Relaxed crystal structures

As2O5 (C2/c), relaxed in r2SCAN:
{"group": "C2/c", "cell": {"a": 12.119, "b": 5.452, "c": 5.164, "beta": 110.9}, "sites": [["As", "8f", 0.1382, 0.3288, 0.3431], ["O", "4e", 0, 0.1768, 0.25], ["O", "8f", 0.1051, 0.5934, 0.4897], ["O", "8f", 0.296, 0.3963, 0.4062]]}

BaPb2TeO8 (C2/m), relaxed in r2SCAN:
{"group": "C2/m", "cell": {"a": 11.085, "b": 6.573, "c": 5.609, "beta": 89.54}, "sites": [["Ba", "2a", 0, 0, 0], ["Te", "2d", 0, 0.5, 0.5], ["Pb", "4f", 0.25, 0.25, 0.5], ["O", "4i", 0.6468, 0, 0.7023], ["O", "8j", 0.0775, 0.2906, 0.3109], ["O", "4i", 0.8242, 0, 0.3185]]}
